Relaxed structures: Fm-3m Au(111) on P21/c La2SiO5(100)

15 cells of Au(111) on 2 of La2SiO5(100), with [13-4] along [01-1]; the film is strained by −0.7% and −3.5% in the plane and +2.8% along its normal. The learned potential PET-MAD placed the film on the substrate, for up to three pairs of terminations. DFT then relaxed up to 6 Å on each side of the interface, with the rest of the substrate held and the rest of the film rigid, and the same atoms of each slab alone.

The interface (Au75La48O120Si24), relaxed in r2SCAN+rVV10:
267
Lattice="7.0117 7.5015 0 -7.0117 7.5015 0 0 0 50.4" pbc="T T F"
O -1.631 4.184 6.705
La -3.935 4.416 6.724
La 3.077 4.416 6.724
La -0.429 6.833 6.722
O -5.136 7.061 6.703
O 1.875 7.061 6.703
O -3.824 9.559 6.745
O 3.188 9.559 6.745
O -1.63 11.686 6.705
La -0.429 14.335 6.722
O -0.318 1.685 6.755
O -0.318 9.187 6.755
Si -0.51 3.172 7.339
Si -4.016 8.075 7.335
Si 2.995 8.075 7.335
Si -0.51 10.673 7.339
O 0.812 4.177 7.372
O -2.695 7.069 7.372
O 4.316 7.069 7.372
O 0.812 11.678 7.372
O -0.756 2.931 8.983
O -3.881 4.634 8.975
O 3.131 4.634 8.975
O -0.374 6.611 8.974
O -4.261 8.322 8.978
O 2.751 8.322 8.978
O -0.756 10.433 8.983
O -0.374 14.112 8.974
La 0.793 4.695 9.858
La -2.714 6.557 9.857
La 4.298 6.557 9.857
La 0.793 12.196 9.858
La 0.518 1.007 10.101
La 0.518 8.509 10.101
La -2.987 10.243 10.105
La 4.025 10.243 10.105
O 1.755 2.817 10.988
O -1.751 8.428 10.986
O 5.261 8.428 10.986
O 1.755 10.319 10.988
O -1.486 4.762 11.055
O -4.991 6.491 11.055
O 2.02 6.491 11.055
O -1.486 12.263 11.055
O -2.892 3.22 12.568
Si -1.679 4.335 12.619
Si -5.185 6.917 12.619
Si 1.827 6.917 12.619
O -6.398 8.032 12.568
O 0.614 8.032 12.568
O -2.892 10.722 12.568
Si -1.679 11.837 12.619
O -0.413 3.47 13.197
O -3.919 7.782 13.197
O 3.093 7.782 13.197
O -0.413 10.972 13.197
La 1.922 2.596 13.414
La -1.583 8.656 13.414
La 5.428 8.656 13.414
La 1.922 10.098 13.414
O -1.917 5.607 13.574
O 1.589 5.646 13.574
O 5.095 5.607 13.574
O 1.589 13.147 13.574
O 0.286 1.856 15.204
O -3.22 9.396 15.204
O 0.286 9.357 15.204
O 3.791 9.396 15.204
La -0.048 4.905 15.364
La -3.554 6.347 15.364
La 3.458 6.347 15.364
La -0.048 12.407 15.364
O 2.288 4.032 15.582
O -1.218 7.221 15.582
O 5.793 7.221 15.582
O 2.288 11.533 15.582
Si 0.047 0.585 16.16
O -2.246 4.281 16.211
O -5.751 6.971 16.211
O 1.26 6.971 16.211
Si 0.047 8.086 16.16
Si -3.459 10.668 16.16
Si 3.553 10.668 16.16
O -2.246 11.783 16.211
O -0.149 0.994 17.736
O -0.149 8.495 17.736
O -3.655 10.259 17.736
O 3.356 10.259 17.736
O 0.116 4.699 17.792
O -3.39 6.553 17.792
O 3.622 6.553 17.792
O 0.116 12.201 17.792
La -2.149 4.686 18.685
La -5.655 6.566 18.685
La 1.357 6.566 18.685
La -2.149 12.187 18.685
La 1.062 2.816 18.887
La -2.444 8.437 18.887
La 4.567 8.437 18.887
La 1.062 10.317 18.887
O -1.203 2.802 19.78
O 2.568 4.744 19.836
O -0.938 6.508 19.836
O 6.074 6.508 19.836
O -4.709 8.45 19.78
O 2.303 8.45 19.78
O -1.203 10.304 19.78
O 2.568 12.246 19.836
O 1.158 3.22 21.361
Si 2.371 4.335 21.413
Si -1.135 6.917 21.413
Si 5.877 6.917 21.413
O -2.348 8.032 21.361
O 4.664 8.032 21.361
O 1.158 10.722 21.361
Si 2.371 11.837 21.413
O 0.131 0.281 21.99
O 0.131 7.782 21.99
O -3.375 10.972 21.99
O 3.637 10.972 21.99
La -1.04 2.596 22.208
La -4.545 8.656 22.208
La 2.466 8.656 22.208
La -1.04 10.098 22.208
O -4.879 5.607 22.368
O -1.373 5.646 22.368
O 2.132 5.607 22.368
O -1.373 13.147 22.368
O 0.83 1.895 23.998
O -2.676 9.357 23.998
O 0.829 9.396 23.998
O 4.335 9.357 23.998
La -3.01 4.905 24.158
La 4.002 4.905 24.158
La 0.496 6.347 24.158
La 0.496 13.848 24.158
O -0.674 4.032 24.375
O -4.18 7.221 24.375
O 2.831 7.221 24.375
O -0.674 11.533 24.375
Si 0.591 3.166 24.953
O 1.804 4.281 25.005
O -1.702 6.971 25.005
O 5.31 6.971 25.005
Si -2.915 8.086 24.953
Si 4.097 8.086 24.953
Si 0.591 10.668 24.953
O 1.804 11.783 25.005
O 0.398 2.757 26.534
O -3.115 8.489 26.533
O 3.909 8.507 26.528
O 0.398 10.251 26.526
O -2.837 4.685 26.593
O 4.161 4.69 26.586
O 0.653 6.562 26.591
O 0.671 14.074 26.59
La 1.886 4.733 27.473
La -1.622 6.525 27.473
La 5.394 6.528 27.465
La 1.887 12.223 27.462
La -1.869 2.828 27.735
La -5.384 8.422 27.738
La 1.63 8.43 27.705
La -1.885 10.327 27.702
O -0.685 8.421 28.543
O -0.675 0.911 28.566
O 3.146 6.592 28.636
O -4.196 10.342 28.556
O 2.836 10.338 28.551
O -0.376 12.162 28.595
O -0.351 4.7 28.708
O -3.873 6.545 28.689
O -1.882 3.3 30.226
O -5.361 7.95 30.249
O 1.616 7.953 30.192
O -1.866 10.818 30.206
Si -0.562 11.85 30.229
Si -0.58 4.326 30.322
Si -4.051 6.931 30.306
Si 2.91 6.911 30.262
O 0.604 10.812 30.723
O 4.058 7.946 30.812
O -2.899 7.996 30.774
La -0.613 8.363 30.846
La -0.624 0.733 30.875
O 0.556 3.269 30.853
La 2.894 10.434 30.859
La -4.133 10.489 30.86
O -0.705 13.286 30.947
O 2.709 5.478 30.977
O -4.162 5.527 31.112
O -0.75 5.736 31.107
Au -3.804 5.637 33.516
Au -0.965 5.637 33.496
Au 1.867 5.639 33.597
Au 0.446 3.142 33.702
Au 4.655 5.625 33.717
Au -5.191 8.141 33.741
Au -2.381 8.14 33.74
Au 3.25 8.137 33.721
Au -0.975 10.626 33.749
Au 0.416 13.134 33.672
Au -2.365 3.138 33.758
Au 0.464 8.123 33.831
Au 6.035 8.136 33.945
Au -3.754 10.634 33.92
Au 1.818 10.629 33.861
Au -2.362 6.442 36.074
Au -0.959 3.998 36.154
Au 1.829 4.004 36.216
Au 0.428 6.449 36.163
Au -5.159 6.464 36.152
Au 3.237 6.48 36.178
Au -0.97 8.959 36.249
Au 0.432 11.49 36.224
Au 3.248 11.511 36.207
Au -0.959 13.969 36.249
Au 0.455 1.499 36.266
Au -3.764 8.941 36.267
Au 1.841 8.966 36.27
Au 4.631 8.995 36.273
Au -2.36 11.491 36.257
Au -0.963 2.335 38.643
Au 1.842 2.335 38.643
Au -2.365 4.835 38.643
Au 0.44 4.835 38.643
Au 3.244 4.835 38.643
Au -6.572 7.336 38.643
Au -3.767 7.336 38.643
Au -0.963 7.336 38.643
Au 1.842 7.336 38.643
Au 4.647 7.336 38.643
Au -2.365 9.836 38.643
Au 0.44 9.836 38.643
Au 3.244 9.836 38.643
Au -0.963 12.337 38.643
Au 1.842 12.337 38.643
Au -2.364 3.168 41.088
Au 0.441 3.168 41.088
Au -3.766 5.669 41.088
Au -0.961 5.669 41.088
Au 1.843 5.669 41.088
Au 4.648 5.669 41.088
Au -5.168 8.169 41.088
Au -2.364 8.169 41.088
Au 0.441 8.169 41.088
Au 3.246 8.169 41.088
Au 6.05 8.169 41.088
Au -3.766 10.67 41.088
Au -0.961 10.67 41.088
Au 1.843 10.67 41.088
Au 0.441 13.17 41.088
Au 0.443 1.509 43.598
Au -0.96 4.01 43.598
Au 1.845 4.01 43.598
Au -5.167 6.51 43.598
Au -2.362 6.51 43.598
Au 0.443 6.51 43.598
Au 3.247 6.51 43.598
Au 6.052 6.51 43.598
Au -3.764 9.011 43.598
Au -0.96 9.011 43.598
Au 1.845 9.011 43.598
Au 4.65 9.011 43.598
Au -2.362 11.511 43.598
Au 0.443 11.511 43.598
Au 3.247 11.511 43.598

The strained slab of Fm-3m Au(111) alone (Au75), relaxed in r2SCAN+rVV10:
75
Lattice="7.0117 7.5015 0 -7.0117 7.5015 0 0 0 23.04" pbc="T T F"
Au -2.364 3.131 6.61
Au 0.441 3.131 6.61
Au -3.766 5.632 6.61
Au -0.962 5.632 6.61
Au 1.843 5.632 6.611
Au 4.648 5.632 6.612
Au -5.169 8.132 6.611
Au -2.364 8.132 6.61
Au 0.441 8.132 6.61
Au 3.245 8.133 6.611
Au 6.05 8.133 6.611
Au -3.767 10.633 6.611
Au -0.962 10.633 6.611
Au 1.843 10.633 6.61
Au 0.441 13.133 6.611
Au 0.439 1.49 9.098
Au -0.963 3.991 9.097
Au 1.842 3.991 9.098
Au -5.17 6.491 9.098
Au -2.365 6.491 9.097
Au 0.439 6.491 9.098
Au 3.244 6.491 9.098
Au 6.049 6.491 9.098
Au -3.768 8.991 9.098
Au -0.963 8.991 9.097
Au 1.842 8.992 9.097
Au 4.646 8.992 9.098
Au -2.365 11.492 9.098
Au 0.439 11.492 9.098
Au 3.244 11.492 9.097
Au -0.963 2.337 11.523
Au 1.841 2.337 11.523
Au -2.366 4.837 11.523
Au 0.439 4.837 11.523
Au 3.244 4.837 11.523
Au -6.573 7.338 11.523
Au -3.768 7.338 11.523
Au -0.963 7.338 11.523
Au 1.841 7.338 11.523
Au 4.646 7.338 11.523
Au -2.366 9.838 11.523
Au 0.439 9.838 11.523
Au 3.244 9.838 11.523
Au -0.963 12.339 11.523
Au 1.841 12.339 11.523
Au -2.364 3.17 13.968
Au 0.44 3.17 13.968
Au -3.767 5.671 13.968
Au -0.962 5.671 13.968
Au 1.843 5.671 13.968
Au 4.647 5.671 13.968
Au -5.169 8.171 13.968
Au -2.364 8.171 13.968
Au 0.44 8.171 13.968
Au 3.245 8.171 13.968
Au 6.05 8.171 13.968
Au -3.767 10.672 13.968
Au -0.962 10.672 13.968
Au 1.843 10.672 13.968
Au 0.44 13.172 13.968
Au 0.442 1.511 16.478
Au -0.96 4.011 16.478
Au 1.844 4.011 16.478
Au -5.167 6.512 16.478
Au -2.363 6.512 16.478
Au 0.442 6.512 16.478
Au 3.247 6.512 16.478
Au 6.051 6.512 16.478
Au -3.765 9.012 16.478
Au -0.96 9.012 16.478
Au 1.844 9.012 16.478
Au 4.649 9.012 16.478
Au -2.363 11.513 16.478
Au 0.442 11.513 16.478
Au 3.247 11.513 16.478
